Relaxed surfaces of Rb3IO (Pm-3m)

Miller indices refer to the conventional cell with roughly a = 5.6 Å. A slab's termination, or an adsorbate's site, needn't be the most stable one. Unless it was free, the lattice is the bulk crystal's, which may come from another functional.

A (100) slab (3 I, 3 O and 9 Rb atoms), relaxed in r2SCAN with the first 5 atoms held:
15
Lattice="5.5761 0 0 0 5.5761 0 0 0 29.8402" pbc="T T F"
I 0 0 13.526
Rb 2.788 2.788 13.526
Rb 2.788 0 16.314
Rb 0 2.788 16.314
O 2.788 2.788 16.314
I 0 0 8.15
Rb 2.788 2.788 8.068
O 2.788 2.788 10.696
Rb 2.788 0 10.757
Rb 0 2.788 10.757
Rb 2.788 2.788 19.099
I 0 0 19.186
O 2.788 2.788 21.791
Rb 2.788 0 21.976
Rb 0 2.788 21.976

A (110) slab (4 I, 4 O and 12 Rb atoms), relaxed in r2SCAN:
20
Lattice="5.5761 0 0 0 7.8858 0 0 0 31.6715" pbc="T T F"
Rb 2.788 2.019 8.329
O 2.788 0.195 10.004
I 0 3.756 9.97
Rb 0 7.603 9.952
Rb 2.788 5.817 11.67
Rb 2.788 1.92 12.108
I 0 0.03 13.878
Rb 0 4.013 13.87
O 2.788 4.076 13.854
Rb 2.788 6.06 15.745
Rb 2.788 2.117 15.926
Rb 0 0.07 17.802
O 2.788 0.133 17.817
I 0 3.973 17.794
Rb 2.788 5.863 19.564
Rb 2.788 1.874 20.002
Rb 0 3.66 21.72
O 2.788 4.138 21.667
I 0 7.699 21.702
Rb 2.788 5.962 23.342

A (100) slab (6 I, 6 O and 18 Rb atoms), relaxed in r2SCAN:
30
Lattice="5.5761 0 0 0 11.1522 0 0 0 32.6282" pbc="T T F"
Rb 2.788 3.018 7.976
I 0 5.293 8.025
Rb 0 8.246 10.434
O 2.788 2.648 10.509
Rb 2.788 5.773 10.471
Rb 0 2.911 10.866
Rb 2.788 11.039 10.942
O 2.788 8.378 10.961
I 0 0.04 13.534
Rb 2.788 2.87 13.463
I 0 5.579 13.517
Rb 2.788 8.281 13.601
O 2.788 2.802 16.172
Rb 2.788 0.012 16.271
Rb 0 2.807 16.295
Rb 0 8.383 16.334
Rb 2.788 5.588 16.357
O 2.788 8.378 16.456
Rb 2.788 2.705 19.027
I 0 0.003 19.111
I 0 5.616 19.094
Rb 2.788 8.446 19.165
O 2.788 2.802 21.667
Rb 2.788 5.463 21.686
Rb 0 8.488 21.762
O 2.788 8.224 22.12
Rb 2.788 0.196 22.157
Rb 0 2.67 22.194
I 0 10.869 24.604
Rb 2.788 8.594 24.652

A (211) slab (6 I, 6 O and 18 Rb atoms), relaxed in r2SCAN:
30
Lattice="7.8858 0 0 0 9.6581 0 0 0 29.5586" pbc="T T F"
Rb 7.795 9.546 7.443
I 7.753 3.202 9.126
Rb 3.81 3.055 9.338
O 7.752 8.06 9.318
Rb 1.796 6.49 10.134
Rb 5.804 6.499 10.102
O 3.81 4.753 11.204
Rb 7.74 0.087 11.392
I 3.802 0.026 11.459
Rb 1.803 3.255 12.57
Rb 5.817 3.263 12.569
Rb 3.812 6.465 13.521
I 7.751 6.432 13.64
O 7.75 1.695 13.736
Rb 5.775 0.003 14.781
Rb 1.833 9.655 14.778
O 3.807 7.963 15.823
I 3.808 3.226 15.919
Rb 7.754 3.193 16.038
Rb 1.874 6.395 16.989
Rb 5.745 6.403 16.988
I 7.745 9.632 18.1
Rb 3.797 9.571 18.167
O 7.753 4.905 18.354
Rb 5.739 3.168 19.424
Rb 1.861 3.159 19.456
O 3.809 1.598 20.241
Rb 7.753 6.603 20.221
I 3.81 6.456 20.433
Rb 3.852 0.112 22.115

A (310) slab (12 I, 12 O and 36 Rb atoms), relaxed in r2SCAN:
60
Lattice="11.1522 0 0 0 17.6331 0 0 0 26.4799" pbc="T T F"
Rb 2.788 5.958 8.141
Rb 2.788 14.572 8.058
Rb 5.874 3.753 8.603
Rb 10.854 3.753 8.603
O 2.788 3.664 8.972
I 0.117 12.249 9.011
I 5.459 12.249 9.011
O 8.364 3.261 9.1
Rb 2.788 1.058 9.661
Rb 8.364 9.767 9.737
Rb 8.364 0.735 9.789
Rb 2.788 9.826 9.866
O 2.788 15.9 10.216
I 0.115 7.114 10.584
I 5.461 7.114 10.584
Rb 5.692 15.733 10.614
Rb 11.036 15.733 10.614
O 8.364 15.915 10.977
Rb 8.364 13.236 11.21
Rb 8.364 4.54 11.392
Rb 2.788 4.322 11.613
Rb 2.788 13.253 11.622
O 8.364 10.503 12.216
I 0.001 1.751 12.325
I 5.575 1.751 12.325
O 2.788 10.598 12.311
Rb 5.592 10.616 12.425
Rb 11.136 10.616 12.425
Rb 2.788 16.791 13.012
Rb 8.364 7.915 13.193
Rb 2.788 7.955 13.286
Rb 8.364 16.712 13.468
Rb 0.016 5.254 14.055
Rb 5.56 5.254 14.055
O 8.364 5.272 14.169
I -0.001 14.119 14.155
I 5.577 14.119 14.155
O 2.788 5.367 14.264
Rb 8.364 2.617 14.858
Rb 8.364 11.548 14.866
Rb 2.788 11.33 15.088
Rb 2.788 2.634 15.269
O 2.788 17.588 15.503
Rb 0.116 0.136 15.866
Rb 5.46 0.136 15.866
I 5.691 8.755 15.896
I 11.037 8.755 15.896
O 8.364 17.603 16.264
Rb 8.364 6.044 16.613
Rb 2.788 6.103 16.743
Rb 2.788 15.135 16.691
Rb 8.364 14.812 16.819
O 2.788 12.609 17.38
I 5.693 3.621 17.469
I 11.035 3.621 17.469
O 8.364 12.206 17.508
Rb 0.298 12.117 17.877
Rb 5.278 12.117 17.877
Rb 8.364 9.912 18.339
Rb 8.364 1.298 18.422
